Relaxed surfaces of KLaVWO6 (R-3)

Miller indices refer to the conventional cell with roughly a = 5.6 Å, c = 27.4 Å. A slab's termination, or an adsorbate's site, needn't be the most stable one. Unless it was free, the lattice is the bulk crystal's, which may come from another functional.

A (10-14) slab (16 K, 16 La, 96 O, 16 V and 16 W atoms), relaxed in r2SCAN:
160
Lattice="11.1403 0 0 -0.0002 11.1919 0 0 0 31.613" pbc="T T F"
K 0.133 2.737 7.717
O 6.018 0.4 7.881
O 3.063 2.603 7.911
K 2.792 11.133 7.869
O 10.8 0.158 7.956
O 8.344 2.436 8.015
La 8.484 0.03 8.246
La 5.608 2.511 8.222
O 1.444 4.108 9.72
O 9.825 4.194 9.729
O 1.469 9.628 9.717
O 4.143 9.705 9.697
V 0.108 11.159 9.725
W 2.841 2.851 9.751
W 8.486 2.922 9.847
O 4.242 4.129 9.759
O 7.018 4.105 9.765
O 4.138 7.02 9.829
O 7.09 9.747 9.801
O 1.449 1.426 9.885
O 4.315 1.457 9.88
O 7.096 6.95 9.854
V 5.649 11.092 9.86
V 0.108 5.602 10.004
V 5.581 5.604 9.957
W 8.308 8.302 10.006
O 9.724 9.878 10.002
O 7.223 1.333 10.115
O 1.433 7.073 10.072
W 2.904 8.378 10.069
O 9.815 1.452 10.163
O 9.791 7.014 10.267
La 0.215 2.697 11.741
O 2.721 2.86 11.741
La 0.063 8.465 11.65
K 2.964 0.065 11.765
O 8.567 3.09 11.812
K 2.934 5.536 11.812
La 8.338 0.021 11.932
K 5.573 2.778 11.911
O 0.066 5.264 11.925
O 5.785 5.534 11.893
K 5.608 8.373 11.922
O 2.829 8.532 11.87
O 8.546 8.628 11.887
O 0.178 10.988 11.887
O 5.701 11.036 11.889
La 8.338 5.577 11.969
O 9.853 1.296 13.599
O 9.837 6.874 13.647
O 7.049 1.349 13.673
O 1.367 1.486 13.735
O 7.066 6.95 13.719
O 1.357 7.065 13.72
O 4.24 1.272 13.81
V 2.916 2.786 13.794
V 8.464 2.799 13.831
O 7.125 4.301 13.846
W 0.131 5.586 13.845
O 4.242 6.87 13.828
O 7.121 9.893 13.846
W 0.145 11.182 13.826
W 5.682 11.171 13.809
O 4.325 4.225 13.931
W 5.689 5.59 13.85
V 2.911 8.376 13.882
V 8.465 8.389 13.871
O 10.037 9.709 13.921
O 10.028 4.1 13.987
O 4.31 9.813 13.988
O 1.56 4.29 14.053
O 1.561 9.89 14.078
La 3.066 0.008 15.719
O 0.172 0.234 15.749
K 5.786 2.784 15.735
La 3.041 5.566 15.729
O 5.604 0.086 15.755
O 2.87 2.579 15.836
O 8.581 2.691 15.842
O 5.617 5.687 15.77
O 0.188 5.799 15.777
K 5.793 8.388 15.765
K 8.405 11.182 15.847
La 0.018 2.812 15.883
K 8.413 5.594 15.878
O 2.886 8.144 15.864
O 8.594 8.292 15.858
La 11.132 8.37 15.894
O 1.497 9.68 17.534
O 1.498 4.088 17.56
O 4.171 4.278 17.625
O 9.888 9.757 17.625
V 0.147 0.003 17.731
O 9.873 4.153 17.682
O 4.161 9.861 17.692
V 5.733 11.181 17.742
O 9.957 1.509 17.785
W 2.927 2.792 17.768
W 8.51 2.789 17.762
O 7.073 4.077 17.766
V 0.142 5.592 17.818
V 5.734 5.579 17.782
O 9.959 7.107 17.802
W 2.913 8.388 17.787
W 8.516 8.399 17.804
O 7.077 9.677 17.766
O 1.702 1.313 17.893
O 7.133 1.429 17.893
O 1.692 6.892 17.877
O 7.15 7.029 17.939
O 4.362 1.504 17.966
O 4.346 7.083 18.014
La 5.861 2.802 19.642
K 8.591 0.005 19.691
O 8.414 2.845 19.719
O 2.993 3.113 19.688
K 8.626 5.6 19.701
La 5.86 8.357 19.681
O 8.497 8.534 19.723
O 2.88 8.582 19.725
O 5.652 10.943 19.725
O 0.23 11.037 19.743
K 0.124 2.842 19.801
O 5.632 5.289 19.8
K 0.094 8.313 19.848
O 0.337 5.518 19.871
La 2.843 5.681 19.872
La 2.994 11.105 19.962
O 4.407 1.363 21.349
O 4.383 6.925 21.45
W 0.154 0.001 21.543
O 1.625 1.305 21.541
O 6.975 7.045 21.498
W 5.89 0.076 21.606
V 2.95 2.776 21.608
O 4.475 9.691 21.609
V 8.618 2.774 21.655
O 9.884 6.92 21.733
O 1.609 6.952 21.728
O 7.102 1.429 21.758
O 10.06 1.358 21.783
O 7.18 4.274 21.848
W 5.713 5.456 21.765
V 8.55 8.478 21.753
O 7.108 9.825 21.812
O 4.374 4.184 21.884
O 9.957 4.249 21.854
O 1.615 4.27 21.893
W 0.217 5.527 21.862
V 2.95 8.411 21.888
O 1.589 9.942 21.896
O 10.055 9.864 21.916
La 8.591 5.867 23.391
La 5.715 8.347 23.367
O 5.854 5.942 23.597
O 11.136 5.775 23.702
O 8.179 7.978 23.733
O 3.398 8.221 23.656
K 0.265 8.437 23.744
K 2.925 5.641 23.895
